Relaxed structures from a DFT study of CHCCC adsorbed on Al-terminated Al3Ta(110)

They can include metastable forms and reference structures, such as a clean host or a free molecule. Learned potentials proposed many of the starting structures, and made any amorphous part.

A slab (Al66C4HTa18), relaxed in rev-vdW-DF2 with the first 48 atoms held:
89
Lattice="10.8783 0 0 -2.7196 12.8247 0 0 0 25" pbc="T T F"
Al 1.36 2.138 6
Al 4.079 2.138 6
Al 6.799 2.138 6
Al 9.518 2.138 6
Al -1.36 6.412 6
Al 1.36 6.412 6
Al 4.079 6.412 6
Al 6.799 6.412 6
Al -1.36 10.687 6
Al 1.36 10.687 6
Al 4.079 10.687 6
Al 6.799 10.687 6
Al 0 0 7.36
Ta 2.72 0 7.36
Al 5.439 0 7.36
Ta 8.159 0 7.36
Ta 0 4.275 7.36
Al 2.72 4.275 7.36
Ta 5.439 4.275 7.36
Al 8.159 4.275 7.36
Al 0 8.55 7.36
Ta 2.72 8.55 7.36
Al 5.439 8.55 7.36
Ta 8.159 8.55 7.36
Al 1.36 2.138 8.72
Al 4.079 2.138 8.72
Al 6.799 2.138 8.72
Al 9.518 2.138 8.72
Al -1.36 6.412 8.72
Al 1.36 6.412 8.72
Al 4.079 6.412 8.72
Al 6.799 6.412 8.72
Al -1.36 10.687 8.72
Al 1.36 10.687 8.72
Al 4.079 10.687 8.72
Al 6.799 10.687 8.72
Ta 0 0 10.079
Al 2.72 0 10.079
Ta 5.439 0 10.079
Al 8.159 0 10.079
Al 0 4.275 10.079
Ta 2.72 4.275 10.079
Al 5.439 4.275 10.079
Ta 8.159 4.275 10.079
Ta 0 8.55 10.079
Al 2.72 8.55 10.079
Ta 5.439 8.55 10.079
Al 8.159 8.55 10.079
Al 1.349 2.135 11.393
Al 4.083 2.136 11.393
Al 6.808 2.141 11.396
Al 9.518 2.139 11.397
Al -1.351 6.406 11.406
Al 6.789 6.405 11.409
Al -1.353 10.691 11.41
Al 6.793 10.688 11.407
Al 1.369 6.433 11.501
Al 4.071 6.431 11.504
Al 1.361 10.677 11.47
Al 4.077 10.674 11.467
Ta 8.174 0.027 12.746
Ta -0.016 4.249 12.746
Ta 2.707 0.049 12.758
Ta 5.454 4.232 12.756
Ta 8.158 8.539 12.763
Al 5.443 0.044 12.892
Al 2.717 4.208 12.862
Al -0.002 0.017 12.979
Al 8.16 4.27 12.984
Ta 2.719 8.556 13.024
Al 5.461 8.546 13.051
Al -0.023 8.557 13.05
Al 1.341 2.149 14.043
Al 4.08 2.143 14.049
Al 6.82 2.133 14.038
Al 9.516 2.139 14.03
Al 6.829 6.395 14.045
Al 9.488 6.398 14.04
Al -1.417 10.692 14.046
Al 6.859 10.689 14.039
Al 1.254 6.141 14.228
Al 4.189 6.134 14.233
Al 1.148 10.904 14.168
Al 4.288 10.895 14.161
C 2.716 7.653 15.14
C 2.719 10.23 15.09
C 2.716 8.932 15.371
C 2.72 6.281 15.569
H 2.717 6.043 16.64

A slab (Al66C4HTa18), relaxed in rev-vdW-DF2 with the first 48 atoms held:
89
Lattice="10.8783 0 0 -2.7196 12.8247 0 0 0 25" pbc="T T F"
Al 1.36 2.138 6
Al 4.079 2.138 6
Al 6.799 2.138 6
Al 9.518 2.138 6
Al -1.36 6.412 6
Al 1.36 6.412 6
Al 4.079 6.412 6
Al 6.799 6.412 6
Al -1.36 10.687 6
Al 1.36 10.687 6
Al 4.079 10.687 6
Al 6.799 10.687 6
Al 0 0 7.36
Ta 2.72 0 7.36
Al 5.439 0 7.36
Ta 8.159 0 7.36
Ta 0 4.275 7.36
Al 2.72 4.275 7.36
Ta 5.439 4.275 7.36
Al 8.159 4.275 7.36
Al 0 8.55 7.36
Ta 2.72 8.55 7.36
Al 5.439 8.55 7.36
Ta 8.159 8.55 7.36
Al 1.36 2.138 8.72
Al 4.079 2.138 8.72
Al 6.799 2.138 8.72
Al 9.518 2.138 8.72
Al -1.36 6.412 8.72
Al 1.36 6.412 8.72
Al 4.079 6.412 8.72
Al 6.799 6.412 8.72
Al -1.36 10.687 8.72
Al 1.36 10.687 8.72
Al 4.079 10.687 8.72
Al 6.799 10.687 8.72
Ta 0 0 10.079
Al 2.72 0 10.079
Ta 5.439 0 10.079
Al 8.159 0 10.079
Al 0 4.275 10.079
Ta 2.72 4.275 10.079
Al 5.439 4.275 10.079
Ta 8.159 4.275 10.079
Ta 0 8.55 10.079
Al 2.72 8.55 10.079
Ta 5.439 8.55 10.079
Al 8.159 8.55 10.079
Al 1.369 2.131 11.406
Al 9.509 2.13 11.409
Al 1.367 6.416 11.41
Al 9.512 6.414 11.407
Al -1.361 10.689 11.397
Al 1.349 10.684 11.393
Al 4.083 10.686 11.393
Al 6.808 10.691 11.396
Al 4.088 2.158 11.501
Al 6.79 2.156 11.503
Al 4.081 6.402 11.47
Al 6.797 6.399 11.467
Ta 8.174 8.577 12.746
Ta -0.016 12.798 12.745
Ta 0 4.264 12.763
Ta 2.707 8.599 12.758
Ta 5.454 12.782 12.756
Al 5.443 8.594 12.892
Al 2.718 12.758 12.862
Al 2.697 4.282 13.05
Ta 5.439 4.281 13.024
Al -0.001 8.566 12.979
Al -2.718 12.819 12.984
Al 8.181 4.27 13.051
Al 1.33 2.123 14.04
Al 9.549 2.121 14.045
Al -1.3 6.414 14.039
Al 1.303 6.417 14.046
Al -1.362 10.688 14.03
Al 1.342 10.699 14.043
Al 4.08 10.693 14.049
Al 6.821 10.683 14.038
Al 3.975 1.865 14.228
Al 6.909 1.86 14.232
Al 3.868 6.629 14.167
Al 7.008 6.62 14.161
C 5.435 3.378 15.141
C 5.439 5.955 15.09
C 5.436 4.657 15.371
C 5.441 2.005 15.569
H 5.438 1.765 16.639
